Relaxed surfaces of HgBiSb (C2/m)

Miller indices refer to the conventional cell with roughly a = 6.4 Å, b = 6.4 Å, c = 9.4 Å, beta = 91.8°. A slab's termination, or an adsorbate's site, needn't be the most stable one. Unless it was free, the lattice is the bulk crystal's, which may come from another functional.

A (001) slab (4 Bi, 4 Hg and 4 Sb atoms), relaxed in r2SCAN+rVV10 with the first 4 atoms held:
12
Lattice="4.4567 0 0 -0.0429 4.4565 0 0 0 29.9403" pbc="T T F"
Sb 3.119 1.325 13.445
Bi 0.751 3.671 13.569
Hg 3.086 1.358 16.371
Hg 0.837 3.585 16.622
Hg 2.1 2.334 7.203
Hg 4.387 0.069 7.461
Bi 2.955 1.487 10.389
Sb 0.881 3.541 10.503
Bi 3.096 1.347 19.517
Sb 1.001 3.422 19.62
Sb 3.248 1.198 22.52
Bi 0.812 3.61 22.62

A (110) slab (8 Bi, 8 Hg and 8 Sb atoms), relaxed in r2SCAN+rVV10 with the first 12 atoms held:
24
Lattice="4.4567 0 0 0.1226 9.1419 0 0 0 30.0733" pbc="T T F"
Sb 1.129 5.987 11.686
Hg 1.162 8.913 11.692
Bi 0.953 2.822 11.819
Bi 3.455 6.083 13.798
Sb 3.278 2.918 13.931
Hg 3.368 9.134 13.925
Sb 1.086 5.928 16.142
Hg 1.119 8.854 16.149
Bi 0.91 2.763 16.275
Bi 3.412 6.024 18.255
Sb 3.235 2.859 18.387
Hg 3.325 9.075 18.381
Sb 1.135 6.59 7.002
Bi 1.097 3.009 7.214
Hg 1.046 0.156 7.487
Bi 3.381 6.425 8.997
Sb 3.343 3.37 9.135
Hg 3.264 0.368 9.707
Hg 1.101 8.477 20.366
Sb 1.021 5.476 20.938
Bi 0.984 2.421 21.076
Hg 3.318 8.69 22.587
Bi 3.267 5.837 22.859
Sb 3.23 2.256 23.071

A (100) slab (10 Bi, 10 Hg and 10 Sb atoms), relaxed in r2SCAN+rVV10:
30
Lattice="6.2723 0 0 0 9.1427 0 0 0 27.4767" pbc="T T F"
Sb 0 2.908 7.396
Sb 3.136 6.123 7.407
Bi 3.136 2.653 7.518
Bi 0 5.921 7.575
Hg 3.136 8.9 7.696
Hg 0 9.073 7.683
Bi 3.136 6.015 10.419
Bi 0 2.717 10.478
Sb 3.136 2.946 10.466
Sb 0 6.052 10.575
Hg 0 8.896 10.711
Hg 3.136 9.121 10.821
Sb 0 2.905 13.693
Bi 3.136 2.911 13.747
Bi 0 5.933 13.73
Hg 0 9.073 13.679
Sb 3.136 5.939 13.784
Hg 3.136 8.914 13.798
Hg 0 8.865 16.655
Hg 3.136 9.091 16.766
Sb 3.136 2.791 16.902
Sb 0 5.898 17.01
Bi 3.136 6.127 16.999
Bi 0 2.829 17.058
Hg 3.136 8.914 19.794
Hg 0 9.087 19.78
Bi 3.136 2.922 19.902
Bi 0 6.191 19.959
Sb 0 2.721 20.07
Sb 3.136 5.936 20.08
